Relaxed structures: P21/m Zn3Mo2O9(001) on P-31m PbSb2O6(10-11)

2 cells of Zn3Mo2O9(001) on 3 of PbSb2O6(10-11), with [110] along [1-10-1]; the film is strained by +3.2% and −0.5% in the plane and −1.1% along its normal. The learned potential PET-MAD placed the film on the substrate, for up to three pairs of terminations. DFT then relaxed up to 6 Å on each side of the interface, with the rest of the substrate held and the rest of the film rigid, and the same atoms of each slab alone.

The strained slab of P21/m Zn3Mo2O9(001) alone (24 Mo, 108 O and 36 Zn atoms), relaxed in r2SCAN+rVV10:
168
Lattice="-7.9699 -7.0566 0 7.9699 -7.0566 0 0 0 34.56" pbc="T T F"
O -2.969 -9.934 6.905
O -2.969 -2.877 6.905
O -4.179 -6.405 6.976
O 3.79 -6.405 6.976
Zn -3.559 -8.168 7.094
Zn 4.41 -8.168 7.094
Zn -3.561 -4.642 7.098
Zn 4.409 -4.642 7.098
O 0.334 -9.945 7.986
O 0.334 -2.885 7.986
O -1.814 -12.037 8.265
Zn -1.587 -9.935 8.26
O -1.803 -7.833 8.252
O 6.164 -7.832 8.254
O -1.811 -4.98 8.262
Zn -1.587 -2.878 8.26
O -5.179 -8.508 8.431
O 2.79 -8.508 8.43
O 2.798 -4.305 8.449
O 2.799 -11.362 8.451
Zn -5.371 -6.407 8.504
Zn 2.599 -6.406 8.504
O 0.667 -13.456 8.695
O 0.668 -6.4 8.702
Mo 1.837 -9.934 8.892
Mo 1.837 -2.877 8.892
Mo -1.062 -6.407 9.006
Mo 6.909 -6.407 9.006
O -1.734 -9.933 10.228
O -1.734 -2.877 10.228
O -4.714 -6.422 10.37
O 3.257 -6.422 10.37
O 1.501 -9.921 10.613
O 1.501 -2.865 10.613
O -1.356 -6.415 10.731
O 6.621 -6.416 10.732
Mo -2.023 -9.903 11.955
Mo -2.023 -2.846 11.955
Mo -5.048 -6.419 12.09
Mo 2.921 -6.419 12.09
O -3.762 -9.788 12.231
O 4.208 -9.788 12.231
Zn 2.261 -9.912 12.424
Zn 2.261 -2.856 12.424
O -6.09 -7.785 12.542
O 1.88 -7.784 12.542
O 2.048 -11.998 12.551
O 2.048 -4.942 12.551
O -1.359 -11.365 12.713
O -1.175 -8.53 12.7
Zn -1.582 -6.411 12.659
Zn 6.388 -6.411 12.659
O -1.359 -4.309 12.713
O -1.175 -1.474 12.7
O -3.521 -6.519 12.969
O 4.449 -6.519 12.969
Zn 0.446 -11.697 14.145
O 1.23 -9.947 14.099
Zn 0.447 -8.165 14.14
Zn 0.446 -4.64 14.145
O 1.23 -2.89 14.099
Zn 0.447 -1.109 14.14
O -0.339 -13.442 14.184
O -0.339 -6.386 14.184
O -3.557 -9.833 15.321
O 4.413 -9.833 15.321
O 2.243 -12.026 15.568
Zn 2.473 -9.919 15.623
O -5.891 -7.805 15.578
O 2.079 -7.805 15.578
O 2.243 -4.969 15.568
Zn 2.473 -2.862 15.623
O -1.137 -11.386 15.736
O -0.997 -8.54 15.741
O -1.137 -4.329 15.736
O -0.997 -1.483 15.741
Zn -1.366 -6.418 15.864
Zn 6.603 -6.418 15.864
O -3.314 -6.527 16.059
O 4.656 -6.527 16.059
Mo -2.025 -9.915 16.195
Mo -2.025 -2.858 16.195
Mo -5.055 -6.427 16.327
Mo 2.914 -6.427 16.327
O 2.276 -9.937 17.555
O 2.276 -2.881 17.555
O -0.695 -13.477 17.698
O -0.695 -6.42 17.698
O -2.356 -9.91 17.921
O -2.356 -2.853 17.921
O -5.34 -6.397 18.06
O 2.63 -6.397 18.06
Mo 1.997 -9.903 19.289
Mo 1.997 -2.846 19.289
Mo -1.029 -6.419 19.424
Mo 6.941 -6.419 19.424
O 0.257 -9.788 19.565
O 0.257 -2.731 19.565
Zn -1.689 -9.912 19.757
Zn -1.689 -2.856 19.757
O -1.902 -11.998 19.884
O -2.071 -7.784 19.875
O 5.899 -7.784 19.875
O -1.902 -4.942 19.884
O 2.66 -11.365 20.047
O -5.126 -8.53 20.033
O 2.844 -8.53 20.033
Zn -5.533 -6.411 19.993
Zn 2.437 -6.411 19.993
O 2.66 -4.309 20.047
O 0.499 -13.575 20.302
O 0.499 -6.519 20.302
O -2.721 -9.947 21.432
O -2.721 -2.89 21.432
Zn -3.504 -8.165 21.473
Zn 4.466 -8.165 21.473
O -4.29 -6.386 21.517
O 3.68 -6.386 21.517
Zn -3.504 -4.64 21.478
Zn 4.465 -4.64 21.478
O 0.463 -9.833 22.655
O 0.463 -2.776 22.655
O -1.748 -12.016 22.846
O -1.773 -7.829 22.832
O 6.197 -7.829 22.832
O -1.748 -4.96 22.846
Zn -1.487 -9.922 22.984
Zn -1.487 -2.866 22.984
O 2.943 -11.333 23.075
O -4.969 -8.482 23.1
O 3 -8.482 23.1
O 2.943 -4.276 23.075
Zn -5.257 -6.38 23.243
Zn 2.713 -6.38 23.243
O -7.21 -6.408 23.263
O 0.76 -6.408 23.263
Mo 2.001 -9.891 23.511
Mo -0.977 -6.404 23.533
Mo 6.993 -6.404 23.533
Mo 2.001 -2.834 23.511
O -1.654 -9.918 24.939
O -1.654 -2.862 24.939
O -4.76 -6.369 25.134
O 3.21 -6.369 25.134
O 1.637 -9.906 25.23
O 1.637 -2.85 25.23
O -1.234 -6.405 25.258
O 6.736 -6.405 25.258
Mo -1.854 -9.922 26.689
Mo -1.854 -2.865 26.689
Mo -4.995 -6.378 26.879
Mo 2.975 -6.378 26.879
O -3.587 -9.92 27.017
Zn 2.458 -9.91 26.972
O 4.383 -9.92 27.017
Zn 2.458 -2.853 26.972
Zn -1.549 -6.396 27.141
Zn 6.421 -6.396 27.141
O 2.168 -11.905 27.342
O -1.19 -11.444 27.349
O -5.799 -7.91 27.335
O 2.171 -7.91 27.335
O 2.168 -4.849 27.342
O -1.19 -4.388 27.349
O -1.189 -8.403 27.357
O -1.189 -1.346 27.357
O -3.403 -6.386 27.636
O 4.566 -6.386 27.636

The interface (24 Mo, 216 O, 18 Pb, 36 Sb and 36 Zn atoms), relaxed in r2SCAN+rVV10:
330
Lattice="-7.9699 -7.0566 0 7.9699 -7.0566 0 0 0 56" pbc="T T F"
O -1.534 -11.132 6.652
O -3.123 -6.812 6.742
O 2.19 -6.812 6.742
O 7.504 -6.812 6.742
O -4.191 -4.076 6.652
O 1.122 -4.076 6.652
O 1.042 -10.464 7.341
O -1.614 -3.407 7.341
O 3.699 -3.407 7.341
Sb -0.001 -12.167 7.368
Sb -2.658 -5.11 7.368
Sb 2.656 -5.11 7.368
Pb -5.054 -7.88 7.688
Pb 0.26 -7.88 7.688
Pb 5.573 -7.88 7.688
O -6.205 -5.714 8.126
O -0.892 -5.713 8.126
O 4.421 -5.713 8.126
Sb -2.603 -10.994 8.293
Sb 2.71 -10.994 8.293
Sb 0.054 -3.937 8.293
O -2.007 -9.138 8.733
O 3.306 -9.138 8.733
O 0.65 -2.082 8.733
O -1 -11.974 9.044
O -3.656 -4.917 9.044
O 1.657 -4.917 9.044
O -4.318 -8.009 10.036
O 0.995 -8.009 10.036
O 6.309 -8.009 10.036
O -3.32 -10.801 10.165
O 1.994 -10.801 10.165
O -0.663 -3.745 10.165
Sb -2.65 -8.982 10.614
Sb 2.663 -8.982 10.614
Sb 0.007 -1.926 10.614
O -6.972 -7.279 10.927
O -1.659 -7.279 10.927
O 3.654 -7.279 10.927
Pb 0.033 -11.973 11.268
Pb -2.624 -4.916 11.268
Pb 2.689 -4.916 11.268
O -1.008 -9.674 11.517
O 4.305 -9.674 11.517
O 1.649 -2.618 11.517
Sb -5.313 -7.973 11.797
Sb 0 -7.973 11.797
Sb 5.313 -7.973 11.797
O -4.672 -6.135 12.239
O 0.641 -6.134 12.239
O 5.954 -6.134 12.239
O -3.664 -8.95 12.358
O 1.649 -8.95 12.358
O -1.008 -1.894 12.358
O 1.008 -12.053 13.562
O -1.649 -4.996 13.562
O 3.664 -4.996 13.562
O -5.954 -7.812 13.682
O -0.641 -7.812 13.682
O 4.672 -7.812 13.682
Sb -5.313 -5.973 14.123
Sb 0 -5.973 14.123
Sb 5.313 -5.973 14.123
O -1.649 -11.329 14.404
O -4.305 -4.272 14.404
O 1.008 -4.272 14.404
Pb -2.657 -9.001 14.704
Pb 2.657 -9.001 14.704
Pb 0 -1.945 14.704
O -3.664 -6.674 15.005
O 1.649 -6.674 15.005
O 6.962 -6.674 15.005
Sb 0 -12.03 15.286
Sb -2.657 -4.973 15.286
Sb 2.657 -4.973 15.286
O 0.641 -10.191 15.727
O -2.016 -3.134 15.727
O 3.297 -3.134 15.727
O -6.321 -5.95 15.847
O -1.008 -5.95 15.847
O 4.305 -5.95 15.847
O -1.649 -9.052 17.051
O 3.664 -9.052 17.051
O 1.008 -1.996 17.051
O -0.641 -11.868 17.17
O -3.297 -4.812 17.17
O 2.016 -4.812 17.17
Sb 0 -10.029 17.612
Sb -2.657 -2.973 17.612
Sb 2.657 -2.973 17.612
O -4.305 -8.329 17.892
O 1.008 -8.329 17.892
O 6.321 -8.328 17.892
Pb -5.313 -6.001 18.193
Pb 0 -6.001 18.193
Pb 5.313 -6.001 18.193
O -3.664 -10.73 18.494
O 1.649 -10.73 18.494
O -1.008 -3.673 18.494
Sb -2.657 -9.029 18.774
Sb 2.657 -9.029 18.774
Sb 0 -1.972 18.774
O -7.329 -7.19 19.216
O -2.016 -7.19 19.216
O 3.297 -7.19 19.216
O -1.008 -10.006 19.335
O 4.305 -10.006 19.335
O 1.649 -2.949 19.335
O -4.305 -6.052 20.539
O 1.008 -6.052 20.539
O 6.321 -6.052 20.539
O -3.297 -8.868 20.659
O 2.016 -8.868 20.659
O -0.641 -1.811 20.659
Sb 0 -14.085 21.1
Sb -2.657 -7.029 21.1
Sb 2.657 -7.029 21.1
O 0.998 -12.39 21.375
O -1.643 -5.315 21.387
O 3.642 -5.323 21.375
Pb 0.004 -10.069 21.659
Pb -2.672 -2.999 21.692
Pb 2.684 -3.007 21.715
O -6.312 -7.726 21.981
O -1.014 -7.706 22
O 4.307 -7.719 21.957
Sb 5.3 -6.019 22.246
Sb -5.321 -6.014 22.266
Sb 0.008 -6.005 22.264
O -4.665 -4.197 22.65
O -2.078 -11.223 22.662
O -3.636 -7 22.846
O 1.632 -7.019 22.817
O 6.949 -7.007 22.805
O 0.757 -4.226 22.798
O 1.092 -10.099 23.883
O -1.417 -2.976 23.942
O -5.912 -5.868 24.145
O -0.657 -5.855 24.144
O 4.72 -5.898 24.134
O -4.317 -10.168 24.276
Sb -2.614 -11.139 24.586
Sb 2.706 -11.094 24.574
O -1.673 -9.391 24.746
O 3.733 -9.393 24.708
Sb 0.099 -4.041 24.689
Pb -2.565 -6.968 24.997
Pb 7.73 -7.201 25.112
Pb 2.491 -7.261 25.15
O -3.513 -4.698 25.247
O 1.154 -2.378 25.25
O -0.885 -11.733 25.359
O 1.692 -4.862 25.522
Sb 0.053 -9.96 25.558
Sb -2.544 -2.914 25.599
Sb 2.75 -3.257 26.049
O 0.527 -8.224 26.091
O 5.969 -8.249 26.138
O 1.652 -10.905 26.271
O -1.029 -4.01 26.298
O 4.478 -4.324 26.426
O -3.779 -8.977 26.84
O -6.292 -6.739 26.944
O 4.389 -10.184 27.338
O -1.11 -10.057 27.611
O 2.44 -6.64 27.6
O 2.424 -3.328 27.959
Mo -2.871 -10.104 28.055
Mo -6.588 -6.604 28.614
Zn 0.497 -10.11 28.883
O 0.353 -12.246 29.004
Mo 4.113 -9.935 29.044
Mo 1.461 -6.54 29
O 4.992 -4.56 29.027
Zn 0.899 -3.122 29.004
O 0.324 -5.134 29.065
O 0.487 -1.029 29.105
O 0.466 -8.015 29.243
O 2.39 -10.159 29.273
O -2.91 -8.896 29.381
O 4.662 -8.294 29.425
O -5.019 -6.486 29.485
Zn 4.612 -6.354 29.644
Zn -3.301 -7.05 29.783
O -2.853 -4.072 29.88
O 2.682 -6.356 30.285
Zn -1.076 -4.748 30.607
O -0.082 -3.047 30.709
Zn -0.804 -11.957 30.832
O -0.188 -10.159 30.78
O -1.757 -6.616 30.782
O 6.266 -6.585 30.813
Zn -0.788 -1.235 30.793
Zn -0.789 -8.325 30.917
O 3.143 -10.156 31.972
O 3.14 -3.066 31.975
O 0.884 -12.232 32.204
Zn 1.195 -10.115 32.191
O 0.86 -8.021 32.219
Zn 1.175 -3.12 32.228
O 0.882 -0.939 32.198
O 0.885 -5.158 32.266
O -2.348 -11.588 32.358
O -2.329 -8.706 32.402
O 5.655 -8.733 32.355
Zn 5.324 -6.648 32.53
O -2.279 -4.524 32.48
O -4.573 -6.599 32.633
Zn -2.621 -6.569 32.552
Mo -3.28 -10.156 32.821
Mo -3.28 -3.099 32.821
O 3.42 -6.624 32.853
Mo -6.31 -6.587 32.953
Mo 1.66 -6.587 32.953
O 1.021 -10.133 34.181
O 1.021 -3.076 34.181
O -1.95 -6.594 34.324
O 6.02 -6.594 34.324
O -3.611 -10.161 34.547
O 4.359 -10.161 34.547
O -6.595 -6.617 34.687
O 1.375 -6.617 34.687
Mo 0.742 -10.168 35.915
Mo 0.742 -3.111 35.915
Mo -2.284 -6.595 36.05
Mo 5.686 -6.594 36.05
O -0.998 -10.283 36.191
O -0.998 -3.226 36.191
Zn -2.944 -10.158 36.383
Zn -2.944 -3.102 36.383
O -3.157 -8.072 36.511
O 4.813 -8.072 36.511
O -3.326 -5.229 36.501
O 4.644 -5.229 36.501
Zn -6.787 -6.603 36.619
Zn 1.182 -6.603 36.619
O 1.589 -11.54 36.66
O 1.405 -8.705 36.673
O 1.589 -4.484 36.66
O 1.405 -1.649 36.673
O -0.756 -6.495 36.929
O 7.214 -6.495 36.929
O -3.976 -10.124 38.058
O 3.994 -10.124 38.058
Zn -4.759 -8.374 38.104
Zn 3.211 -8.374 38.104
O -5.544 -6.628 38.144
O 2.425 -6.628 38.144
Zn -4.759 -4.848 38.099
Zn 3.211 -4.848 38.099
O -0.792 -10.237 39.281
O -0.792 -3.181 39.281
O -2.962 -8.045 39.527
O 5.008 -8.045 39.527
O -3.127 -5.209 39.538
O 4.843 -5.209 39.538
Zn -2.733 -10.152 39.582
Zn -2.733 -3.095 39.582
O 1.767 -11.531 39.7
O 1.627 -8.685 39.696
O 1.767 -4.474 39.7
O 1.627 -1.628 39.696
Zn -6.572 -6.595 39.824
Zn 1.398 -6.595 39.824
O -0.549 -13.544 40.019
O -0.549 -6.487 40.019
Mo 0.74 -10.156 40.154
Mo 0.74 -3.099 40.154
Mo -2.291 -6.587 40.287
Mo 5.679 -6.587 40.287
O -2.929 -10.133 41.515
O -2.929 -3.076 41.515
O -5.901 -6.594 41.657
O 2.069 -6.594 41.657
O 0.409 -10.161 41.88
O 0.409 -3.104 41.88
O -2.576 -6.617 42.02
O 5.394 -6.617 42.02
Mo -3.209 -10.168 43.248
Mo -3.209 -3.111 43.248
Mo -6.235 -6.595 43.383
Mo 1.735 -6.594 43.383
O 3.022 -10.283 43.524
O 3.022 -3.226 43.524
Zn 1.07 -10.144 43.688
Zn 1.07 -3.087 43.688
O 0.748 -12.254 43.848
O 0.827 -8.047 43.836
O 0.748 -5.197 43.848
O 0.827 -0.99 43.836
Zn -2.747 -6.621 43.937
Zn 5.223 -6.621 43.937
O -2.404 -11.565 43.993
O -2.531 -8.724 44.018
O 5.439 -8.724 44.018
O -2.405 -4.508 43.993
O -4.696 -6.568 44.258
O 3.274 -6.568 44.258
O 0.039 -10.134 45.355
O 0.039 -3.078 45.355
Zn -0.712 -11.911 45.515
O -1.498 -6.626 45.452
O 6.472 -6.626 45.452
Zn -0.712 -4.854 45.515
Zn -0.697 -8.371 45.578
Zn -0.697 -1.314 45.578
Zn 1.468 -10.15 46.666
O 3.344 -10.135 46.747
Zn 1.468 -3.093 46.666
O 3.344 -3.079 46.747
O 1.019 -12.155 46.914
O 1.014 -8.131 46.925
O 1.019 -5.098 46.914
O 1.014 -1.075 46.925
Zn -2.696 -6.611 46.975
Zn 5.274 -6.611 46.975
O -2.145 -11.661 47.146
O -2.145 -4.604 47.146
O -2.139 -8.62 47.169
O 5.831 -8.619 47.169
Mo -3.051 -10.143 47.591
O -4.477 -6.615 47.551
O 3.493 -6.615 47.551
Mo -3.051 -3.086 47.591
Mo -6.259 -6.612 47.662
Mo 1.711 -6.612 47.662
O -3.347 -10.153 49.245
O -3.347 -3.096 49.245
O -6.685 -6.599 49.289
O 1.285 -6.599 49.289

The strained slab of P21/m Zn3Mo2O9(001) alone (24 Mo, 108 O and 36 Zn atoms), relaxed in r2SCAN+rVV10:
168
Lattice="-7.9699 -7.0566 0 7.9699 -7.0566 0 0 0 35.84" pbc="T T F"
O -2.625 -10.211 6.738
O -2.627 -3.153 6.737
O -5.935 -6.662 6.771
O 2.018 -6.663 6.761
Mo -3.048 -10.206 8.366
Mo -6.242 -6.677 8.424
Mo 1.724 -6.677 8.417
Mo -3.048 -3.151 8.365
O 3.14 -10.206 8.469
O 3.14 -3.148 8.467
O 0.81 -8.194 8.848
O 0.81 -1.138 8.848
O 0.814 -12.221 8.872
O 0.815 -5.164 8.872
Zn 1.357 -10.207 9.035
Zn 1.358 -3.15 9.035
O -2.349 -11.71 9.119
O -2.349 -8.695 9.112
O 5.622 -8.698 9.113
O -2.349 -4.656 9.116
O -4.675 -6.685 9.279
O 3.298 -6.685 9.26
Zn -2.801 -6.667 9.38
Zn 5.17 -6.667 9.378
Zn -0.603 -11.968 10.507
Zn -0.632 -8.453 10.457
Zn -0.601 -4.912 10.507
Zn -0.632 -1.397 10.457
O 0.177 -10.197 10.569
O 0.177 -3.141 10.568
O -1.359 -6.683 10.666
O 6.61 -6.683 10.664
O 3.383 -10.231 11.754
O 3.383 -3.175 11.754
O 1.117 -12.301 12.017
O -6.803 -8.084 12.005
O 1.167 -8.084 12.005
O 1.117 -5.245 12.017
Zn 1.433 -10.188 12.081
Zn 1.433 -3.13 12.081
O -2.074 -11.632 12.172
O -2.112 -8.789 12.184
O 5.858 -8.789 12.184
O -2.074 -4.575 12.171
Zn -2.381 -6.687 12.338
Zn 5.589 -6.687 12.338
O -4.333 -6.63 12.483
O 3.637 -6.63 12.48
Mo -3.049 -10.226 12.634
Mo -3.049 -3.169 12.634
Mo -6.08 -6.657 12.767
Mo 1.89 -6.657 12.767
O 1.252 -10.203 13.995
O 1.252 -3.146 13.995
O -1.72 -6.664 14.137
O 6.25 -6.664 14.137
O -3.38 -10.231 14.36
O -3.38 -3.174 14.36
O -6.365 -6.686 14.5
O 1.605 -6.686 14.5
Mo 0.972 -10.238 15.728
Mo 0.972 -3.181 15.728
Mo -2.054 -6.664 15.863
Mo 5.916 -6.664 15.863
O -0.767 -10.352 16.004
O -0.767 -3.296 16.004
Zn -2.714 -10.228 16.197
Zn -2.714 -3.171 16.197
O -2.927 -8.142 16.324
O 5.043 -8.142 16.324
O -3.095 -5.299 16.315
O 4.874 -5.299 16.315
Zn -6.557 -6.673 16.432
Zn 1.413 -6.673 16.432
O 1.819 -11.61 16.473
O 1.636 -8.775 16.486
O 1.819 -4.554 16.473
O 1.636 -1.718 16.486
O -0.526 -13.621 16.742
O -0.526 -6.565 16.742
O -3.745 -10.194 17.871
O 4.225 -10.194 17.871
Zn -4.529 -8.444 17.918
Zn 3.441 -8.444 17.918
Zn -4.528 -4.918 17.913
Zn 3.442 -4.918 17.913
O -5.314 -6.698 17.957
O 2.656 -6.698 17.957
O -0.562 -10.307 19.094
O -0.562 -3.25 19.094
O -2.732 -8.114 19.34
O 5.238 -8.114 19.34
Zn -2.502 -10.221 19.396
O -2.896 -5.278 19.351
O 5.074 -5.278 19.351
Zn -2.502 -3.165 19.396
O 1.998 -11.601 19.514
O 1.857 -8.755 19.509
O 1.998 -4.544 19.514
O 1.857 -1.698 19.509
Zn -6.341 -6.665 19.637
Zn 1.628 -6.665 19.637
O -0.319 -13.613 19.832
O -0.319 -6.557 19.832
Mo 0.97 -10.226 19.967
Mo 0.97 -3.169 19.967
Mo -2.061 -6.657 20.1
Mo 5.909 -6.657 20.1
O -2.699 -10.203 21.328
O -2.699 -3.146 21.328
O -5.67 -6.664 21.471
O 2.299 -6.664 21.471
O 0.639 -10.231 21.694
O 0.639 -3.174 21.694
O -2.346 -6.686 21.833
O 5.624 -6.686 21.833
Mo -2.978 -10.238 23.062
Mo -2.978 -3.181 23.062
Mo -6.004 -6.664 23.197
Mo 1.966 -6.664 23.197
O 3.252 -10.352 23.337
O 3.252 -3.296 23.337
Zn 1.301 -10.213 23.501
Zn 1.301 -3.157 23.501
O 1.058 -8.117 23.649
O 1.058 -1.06 23.649
O 0.978 -12.324 23.661
O 0.978 -5.267 23.661
O -2.174 -11.635 23.806
O -2.301 -8.794 23.831
O 5.669 -8.794 23.831
Zn -2.517 -6.691 23.75
Zn 5.453 -6.691 23.75
O -2.174 -4.578 23.806
O -4.465 -6.638 24.072
O 3.505 -6.638 24.072
O 0.27 -10.204 25.168
O 0.27 -3.148 25.168
Zn -0.482 -11.981 25.328
O -1.267 -6.696 25.265
O 6.702 -6.696 25.265
Zn -0.481 -4.924 25.328
Zn -0.467 -8.44 25.392
Zn -0.467 -1.384 25.392
Zn 1.699 -10.22 26.479
Zn 1.699 -3.163 26.479
O -4.396 -10.205 26.56
O 3.574 -10.205 26.56
O 1.249 -12.225 26.727
O 1.245 -8.201 26.738
O 1.249 -5.168 26.727
O 1.245 -1.145 26.738
Zn -2.465 -6.68 26.788
Zn 5.504 -6.68 26.788
O -1.915 -11.731 26.959
O -1.909 -8.689 26.983
O 6.061 -8.689 26.983
O -1.915 -4.674 26.959
Mo -2.821 -10.213 27.404
O -4.246 -6.685 27.364
O 3.724 -6.685 27.364
Mo -2.821 -3.156 27.404
Mo -6.028 -6.681 27.475
Mo 1.941 -6.681 27.475
O -3.117 -10.222 29.058
O -6.454 -6.669 29.102
O 1.516 -6.669 29.102
O -3.117 -3.166 29.058
